Relaxed structures: Fm-3m Pt(111) on R-3c PrAlO3(0001)

8 cells of Pt(111) on 2 of PrAlO3(0001), with [10-1] along [2-1-10]; the film is strained by −4.2% and −4.2% in the plane and +5.6% along its normal. The learned potential PET-MAD placed the film on the substrate, for up to three pairs of terminations. DFT then relaxed up to 6 Å on each side of the interface, with the rest of the substrate held and the rest of the film rigid, and the same atoms of each slab alone.

The interface (Al18O54Pr18Pt48), relaxed in r2SCAN+rVV10:
138
Lattice="-2.6673 4.62 0 -8.002 -4.62 0 0 0 48" pbc="T T F"
O -5.925 2.586 7.075
Pr -5.31 -2.926 7.331
O -6.572 -0.939 7.497
O -9.277 -0.269 7.634
Al -8.032 -1.293 8.516
Al -5.365 3.032 8.614
O -2.508 -0.032 9.411
O -6.765 -2.528 9.477
O -9.311 -2.2 9.506
O -4.137 -2.17 9.539
Pr -10.628 -0.006 9.493
O -4.103 2.161 9.474
Pr -5.367 -0.006 9.578
O -7.745 -0.008 9.745
Al -2.643 1.529 10.473
Al -5.362 -3.061 10.663
Pr -8.048 -1.577 11.707
O -5.559 -1.483 11.669
Pr -2.624 -1.509 11.749
O -3.922 0.619 11.655
O -9.27 0.655 11.738
O -1.284 0.878 11.693
O -2.809 3.079 11.659
O -6.571 1.019 11.766
Al -8.002 -4.618 12.777
Al -5.347 0.017 12.785
O -7.782 -3.08 13.882
Pr -5.335 -3.08 13.882
O -9.446 -0.961 13.882
O -4.111 -0.961 13.882
O -6.779 -0.579 13.882
O -1.444 -0.579 13.882
O -5.114 1.54 13.882
Pr -2.667 1.54 13.882
Al -8.002 -1.54 14.961
Al -2.667 -1.54 14.961
O -6.558 -2.119 16.04
O -8.222 0 16.04
Pr -5.335 0 16.04
O -2.888 0 16.04
Pr 0 0 16.04
O -6.558 2.119 16.04
O -1.224 2.119 16.04
O -3.891 2.501 16.04
Al -5.335 -3.08 17.119
Al -2.667 1.54 17.119
O -6.779 -3.659 18.198
Pr -8.002 -1.54 18.198
O -5.114 -1.54 18.198
Pr -2.667 -1.54 18.198
O -6.779 0.579 18.198
O -1.444 0.579 18.198
O -4.111 0.961 18.198
O -2.447 3.08 18.198
Al -5.335 0 19.277
Al 0 0 19.277
O -8.222 -3.08 20.356
Pr -5.335 -3.08 20.356
O -6.558 -0.961 20.356
O -9.226 -0.579 20.356
O -3.891 -0.579 20.356
O -5.555 1.54 20.356
Pr -2.667 1.54 20.356
O -3.891 3.659 20.356
Al -8.005 -1.528 21.436
Al -5.327 3.071 21.451
Pr -7.965 -4.579 22.49
O -6.747 -2.415 22.534
O -7.836 0.023 22.514
Pr -5.363 -0.031 22.513
O -2.407 -0.018 22.532
O -4.125 2.051 22.507
O -1.44 2.493 22.488
O -4.101 -2.124 22.572
Al -2.648 1.526 23.538
Al -5.36 -3.058 23.695
O -2.954 3.077 24.55
O -9.332 0.627 24.599
O -6.584 0.836 24.64
Pr -7.945 -1.435 24.679
O -3.855 0.48 24.714
O -1.16 1.067 24.691
Pr -5.389 2.992 24.707
O -5.5 -1.508 24.802
Al -2.64 4.533 25.622
Al -5.424 0.043 25.776
O -9.399 -1.019 26.583
Pr -2.648 1.58 26.585
O -1.382 -0.469 26.702
O -5.011 1.559 26.661
Pt -6.491 -0.713 28.171
Pt -5.208 -3.002 28.499
Pt -9.107 -0.702 28.64
Pt -7.819 -3 28.713
Pt -5.269 1.599 28.733
Pt -3.914 -0.712 28.762
Pt -1.209 -0.661 28.822
Pt -2.525 1.639 29.287
Pt -7.858 -0.6 31.024
Pt -6.48 -2.913 31.142
Pt -6.524 1.711 31.076
Pt -5.228 -0.604 31.189
Pt -2.546 -0.568 31.238
Pt -2.511 3.991 31.153
Pt -3.924 1.718 31.438
Pt -1.098 1.706 31.432
Pt -5.192 -2.879 33.563
Pt -9.182 -0.574 33.593
Pt -6.535 -0.569 33.567
Pt -1.179 -0.573 33.64
Pt -7.823 -2.88 33.705
Pt -3.867 -0.571 33.652
Pt -5.232 1.735 33.701
Pt -2.525 1.738 33.739
Pt -6.533 -2.765 36.066
Pt -7.867 -0.455 36.066
Pt -5.2 -0.455 36.066
Pt -2.532 -0.455 36.066
Pt -6.533 1.855 36.066
Pt -3.866 1.855 36.066
Pt -1.199 1.855 36.066
Pt -2.532 4.165 36.066
Pt -7.867 -2 38.452
Pt -5.2 -2 38.452
Pt -9.201 0.31 38.452
Pt -6.534 0.31 38.452
Pt -3.866 0.31 38.452
Pt -1.199 0.31 38.452
Pt -5.2 2.62 38.452
Pt -2.533 2.62 38.452
Pt -7.869 -3.538 40.89
Pt -9.202 -1.228 40.89
Pt -6.535 -1.228 40.89
Pt -3.868 -1.228 40.89
Pt -7.869 1.082 40.89
Pt -5.201 1.082 40.89
Pt -2.534 1.082 40.89
Pt -3.868 3.392 40.89

The strained slab of Fm-3m Pt(111) alone (Pt48), relaxed in r2SCAN+rVV10:
48
Lattice="-2.6673 4.62 0 -8.002 -4.62 0 0 0 25.6" pbc="T T F"
Pt -7.849 -3.169 6.83
Pt -9.182 -0.859 6.829
Pt -6.515 -0.859 6.83
Pt -3.848 -0.859 6.829
Pt -7.849 1.451 6.83
Pt -5.181 1.451 6.83
Pt -2.514 1.451 6.83
Pt -3.848 3.761 6.829
Pt -6.519 -2.918 9.235
Pt -7.852 -0.608 9.235
Pt -5.185 -0.608 9.235
Pt -2.518 -0.608 9.234
Pt -6.519 1.702 9.235
Pt -3.851 1.702 9.235
Pt -1.184 1.702 9.235
Pt -2.518 4.012 9.234
Pt -7.847 -2.835 11.62
Pt -5.179 -2.835 11.619
Pt -9.18 -0.525 11.619
Pt -6.513 -0.525 11.619
Pt -3.846 -0.525 11.619
Pt -1.178 -0.525 11.619
Pt -5.179 1.785 11.619
Pt -2.512 1.785 11.62
Pt -6.51 -2.682 14.02
Pt -7.844 -0.372 14.02
Pt -5.176 -0.372 14.02
Pt -2.509 -0.372 14.02
Pt -6.51 1.938 14.02
Pt -3.843 1.938 14.02
Pt -1.175 1.938 14.02
Pt -2.509 4.248 14.02
Pt -7.844 -1.917 16.407
Pt -5.177 -1.917 16.407
Pt -9.178 0.393 16.407
Pt -6.511 0.393 16.407
Pt -3.843 0.393 16.407
Pt -1.176 0.393 16.407
Pt -5.177 2.703 16.407
Pt -2.51 2.703 16.407
Pt -7.846 -3.455 18.845
Pt -9.179 -1.145 18.845
Pt -6.512 -1.145 18.845
Pt -3.845 -1.145 18.845
Pt -7.846 1.165 18.845
Pt -5.178 1.165 18.845
Pt -2.511 1.165 18.845
Pt -3.845 3.475 18.845
